Relaxed surfaces of Li2CdSnS4 (Pmn21)

Miller indices refer to the conventional cell with roughly a = 7.9 Å, b = 6.9 Å, c = 6.4 Å. A slab's termination, or an adsorbate's site, needn't be the most stable one. Unless it was free, the lattice is the bulk crystal's, which may come from another functional.

A (110) slab (6 Cd, 12 Li, 24 S and 6 Sn atoms), relaxed in r2SCAN+rVV10 with the first 24 atoms held:
48
Lattice="6.4209 0 0 0 10.4215 0 0 0 28.9375" pbc="T T F"
Li 3.222 2.954 11.027
S 0.843 3.064 11.029
Cd 0.002 0.718 11.436
S 3.898 0.721 11.44
S 0.688 6.711 12.344
Cd 3.213 6.715 12.348
S 4.054 4.368 12.755
Li 0.011 4.479 12.756
Li 3.222 10.406 13.587
S 0.843 10.391 13.697
Sn 6.414 8.197 14.068
S 4.034 8.27 14.152
S 0.823 3.606 14.786
Sn 3.204 3.678 14.87
S 4.054 1.485 15.241
Li 0.011 1.47 15.35
Li 3.222 7.397 16.181
S 0.843 7.507 16.183
Cd 0.002 5.161 16.59
S 3.898 5.164 16.594
S 0.688 0.733 17.498
Cd 3.213 0.736 17.502
S 4.054 8.811 17.909
Li 0.011 8.922 17.91
S 0.654 2.322 7.047
S 3.977 10.175 7.509
Li 6.316 0.185 7.707
Cd 3.016 2.015 7.667
S 0.747 5.99 8.288
Li 3.066 5.956 8.487
Sn 0.068 3.824 8.845
S 4.053 3.847 8.933
S 0.827 9.579 9.618
Sn 3.227 9.601 9.719
Li 0.073 7.357 10.093
S 4.075 7.407 10.082
Li 3.284 4.519 18.844
S 0.865 4.468 18.855
Sn 0.017 2.275 19.218
S 4.037 2.296 19.32
S 0.843 8.029 20.004
Sn 3.278 8.051 20.093
Li 6.277 5.919 20.451
S 3.957 5.885 20.65
Li 3.105 1.27 21.23
Cd 6.226 9.861 21.271
S 0.767 1.7 21.429
S 3.865 9.553 21.891
